Relaxed structures: P42/mnm RuO2(110) on Fm-3m LiBr(100)

4 cells of RuO2(110) on 5 of LiBr(100), with [1-1-2] along [01-3]; the film is strained by −2.2% and −3.7% in the plane and +1.2% along its normal. The learned potential PET-MAD placed the film on the substrate, for up to three pairs of terminations. DFT then relaxed up to 6 Å on each side of the interface, with the rest of the substrate held and the rest of the film rigid, and the same atoms of each slab alone.

The interface (35 Br, 35 Li, 64 O and 32 Ru atoms), relaxed in r2SCAN+rVV10:
166
Lattice="3.8478 7.6956 0 -7.6956 3.8478 0 0 0 44.8" pbc="T T F"
Br -1.922 1.92 6.913
Br -5.77 5.768 6.913
Br -1.922 5.768 6.913
Br 1.925 5.768 6.913
Br -1.922 9.615 6.913
Li -7.694 3.849 7.148
Li -3.846 3.849 7.148
Li 0.002 3.849 7.148
Li -3.846 7.697 7.148
Li 0.002 7.697 7.148
Li -1.912 1.931 9.627
Li -5.76 5.779 9.627
Li -1.912 5.779 9.627
Li 1.936 5.779 9.627
Li -1.912 9.627 9.627
Br -3.846 3.845 9.71
Br 0.002 3.845 9.71
Br -3.846 7.692 9.71
Br 0.002 7.692 9.71
Br -3.846 11.54 9.71
Li 0 0 12.393
Br -1.924 1.924 12.393
Li -3.848 3.848 12.393
Li 0 3.848 12.393
Br -5.772 5.772 12.393
Br -1.924 5.772 12.393
Br 1.924 5.772 12.393
Li -3.848 7.696 12.393
Li 0 7.696 12.393
Br -1.924 9.62 12.393
Br 0 0 15.114
Li -1.924 1.924 15.114
Br -3.848 3.848 15.114
Br 0 3.848 15.114
Li -5.772 5.772 15.114
Li -1.924 5.772 15.114
Li 1.924 5.772 15.114
Br -3.848 7.696 15.114
Br 0 7.696 15.114
Li -1.924 9.62 15.114
Li 0 0 17.835
Br -1.924 1.924 17.835
Li -3.848 3.848 17.835
Li 0 3.848 17.835
Br -5.772 5.772 17.835
Br -1.924 5.772 17.835
Br 1.924 5.772 17.835
Li -3.848 7.696 17.835
Li 0 7.696 17.835
Br -1.924 9.62 17.835
Li -1.898 1.891 20.385
Li -5.803 5.81 20.384
Li 1.921 5.773 20.423
Li -1.863 5.824 20.531
Li -1.989 9.57 20.528
Br -0.05 0.063 20.596
Br -3.85 3.849 20.597
Br 0.045 3.789 20.593
Br -3.916 7.687 20.569
Br 0.065 7.706 20.57
Br -1.822 5.626 23.068
Br -2.031 9.765 23.062
Li -3.852 3.852 23.239
Li -3.209 7.684 24.09
Li -0.612 7.697 24.112
Li -0.161 4.181 24.337
Li -3.701 11.184 24.311
Br -2.633 1.619 24.51
Br 1.901 5.797 24.454
Br -5.076 6.13 24.509
O -1.927 7.715 25.551
O -0.007 1.953 25.897
O -0.961 4.858 25.927
O -2.903 10.581 25.921
Ru -1.478 6.385 26.983
O 0.335 6.911 27.009
O -4.199 8.528 27.004
Ru -2.386 9.053 26.978
Ru -0.483 3.4 27.094
O 1.286 3.98 27.083
Ru -7.23 4.344 27.088
O -3.233 5.67 27.084
Ru 1.915 5.796 27.094
Ru -4.834 6.725 27.14
O 2.546 7.612 27.079
Ru 0.969 8.715 27.142
O -0.632 9.769 27.085
O -2.252 2.836 27.214
O -5.461 4.908 27.212
Ru -3.857 3.872 27.275
O -0.963 4.906 28.307
O -2.902 10.533 28.302
O -0.008 1.947 28.362
O -1.932 7.72 28.371
O 1.916 5.796 29.03
O -4.802 6.776 29.048
O 0.937 8.663 29.048
O -3.856 3.872 29.124
Ru -0.008 1.948 30.283
Ru -3.364 2.417 30.325
O -1.603 3.028 30.271
O 0.622 3.77 30.267
O -6.109 4.715 30.271
Ru -0.974 4.848 30.256
Ru -4.348 5.326 30.325
O -2.573 5.906 30.299
O -0.33 6.652 30.302
Ru 1.439 7.234 30.299
Ru -1.932 7.72 30.294
O 3.209 7.821 30.266
Ru -5.304 8.204 30.298
O -3.534 8.788 30.3
O -1.292 9.534 30.299
Ru -2.89 10.591 30.253
O -3.856 3.872 31.554
O 1.916 5.795 31.554
O -4.818 6.757 31.554
O 0.954 8.681 31.554
O -0.011 1.948 32.232
O -0.973 4.833 32.232
O -1.935 7.719 32.232
O -2.897 10.605 32.232
O -2.265 2.8 33.502
Ru -0.492 3.39 33.472
Ru -3.86 3.872 33.521
O 1.281 3.983 33.495
Ru -7.226 4.352 33.472
O -5.453 4.945 33.495
O -3.227 5.686 33.502
Ru 1.912 5.796 33.521
Ru -1.454 6.276 33.472
Ru -4.822 6.758 33.521
O 0.319 6.868 33.495
O 2.544 7.609 33.502
O -4.189 8.571 33.502
Ru 0.95 8.681 33.521
Ru -2.416 9.161 33.472
O -0.643 9.754 33.495
O -0.007 1.949 34.706
O -0.969 4.834 34.706
O -1.93 7.72 34.706
O -2.893 10.606 34.706
O -3.867 3.868 35.469
O 1.905 5.792 35.469
O -4.829 6.753 35.469
O 0.943 8.677 35.469
Ru -0.017 1.943 36.585
Ru -0.979 4.829 36.585
Ru -1.941 7.715 36.585
Ru -2.903 10.601 36.585
O -1.606 3.018 36.725
O 0.611 3.756 36.742
O -6.123 4.718 36.742
O -2.567 5.903 36.725
O -0.351 6.642 36.742
O 3.204 7.827 36.725
O -3.529 8.789 36.725
O -1.313 9.528 36.742
Ru -3.385 2.427 36.781
Ru -4.347 5.313 36.781
Ru 1.425 7.237 36.781
Ru -5.309 8.199 36.781
O -3.857 3.873 37.922
O 1.914 5.797 37.922
O -4.819 6.759 37.922
O 0.953 8.683 37.922

The strained slab of P42/mnm RuO2(110) alone (64 O and 32 Ru atoms), relaxed in r2SCAN+rVV10:
96
Lattice="3.8478 7.6956 0 -7.6956 3.8478 0 0 0 25.6" pbc="T T F"
O -0.002 1.95 6.756
O -0.964 4.835 6.756
O -1.926 7.721 6.756
O -2.888 10.607 6.756
O -2.28 2.792 7.948
Ru -0.495 3.389 7.876
Ru -7.229 4.35 7.876
O -3.242 5.678 7.948
Ru -1.457 6.274 7.876
O 2.53 7.602 7.948
O -4.204 8.564 7.948
Ru -2.419 9.16 7.876
O 1.289 3.982 7.969
O -5.444 4.944 7.969
O 0.327 6.868 7.969
O -0.635 9.754 7.969
Ru -3.862 3.868 8.132
Ru 1.91 5.792 8.132
Ru -4.824 6.754 8.132
Ru 0.948 8.678 8.132
O -0.015 1.945 9.219
O -0.977 4.831 9.219
O -1.939 7.717 9.219
O -2.901 10.603 9.219
O -3.853 3.872 9.992
O 1.919 5.796 9.992
O -4.815 6.758 9.992
O 0.957 8.682 9.992
Ru -0.008 1.948 11.149
Ru -0.97 4.833 11.149
Ru -1.931 7.719 11.149
Ru -2.893 10.605 11.149
Ru -3.374 2.428 11.241
O -1.603 3.019 11.183
O 0.626 3.762 11.179
O -6.107 4.724 11.179
Ru -4.336 5.314 11.241
O -2.565 5.905 11.183
O -0.336 6.648 11.179
Ru 1.436 7.238 11.241
O 3.207 7.829 11.183
Ru -5.298 8.2 11.241
O -3.527 8.791 11.183
O -1.298 9.534 11.179
O -3.855 3.871 12.463
O 1.916 5.795 12.463
O -4.817 6.757 12.463
O 0.954 8.681 12.463
O -0.01 1.947 13.141
O -0.972 4.833 13.141
O -1.934 7.719 13.141
O -2.896 10.605 13.141
O -2.265 2.799 14.411
Ru -0.492 3.389 14.381
Ru -3.859 3.871 14.43
O 1.281 3.982 14.404
Ru -7.225 4.351 14.381
O -5.452 4.944 14.404
O -3.227 5.685 14.411
Ru 1.912 5.795 14.43
Ru -1.454 6.275 14.381
Ru -4.821 6.757 14.43
O 0.319 6.868 14.404
O 2.545 7.609 14.411
O -4.189 8.571 14.411
Ru 0.95 8.681 14.43
Ru -2.416 9.161 14.381
O -0.643 9.754 14.404
O -0.006 1.948 15.615
O -0.968 4.834 15.615
O -1.93 7.72 15.615
O -2.892 10.605 15.615
O -3.866 3.867 16.378
O 1.905 5.791 16.378
O -4.828 6.753 16.378
O 0.943 8.677 16.378
Ru -0.016 1.943 17.494
Ru -0.978 4.828 17.494
Ru -1.94 7.714 17.494
Ru -2.902 10.6 17.494
O -1.605 3.017 17.634
O -2.567 5.903 17.634
O 3.205 7.827 17.634
O -3.529 8.789 17.634
Ru -3.384 2.427 17.69
O 0.611 3.755 17.651
O -6.122 4.717 17.651
Ru -4.346 5.313 17.69
O -0.351 6.641 17.651
Ru 1.425 7.236 17.69
Ru -5.308 8.198 17.69
O -1.312 9.527 17.651
O -3.857 3.873 18.831
O 1.915 5.797 18.831
O -4.819 6.759 18.831
O 0.953 8.683 18.831
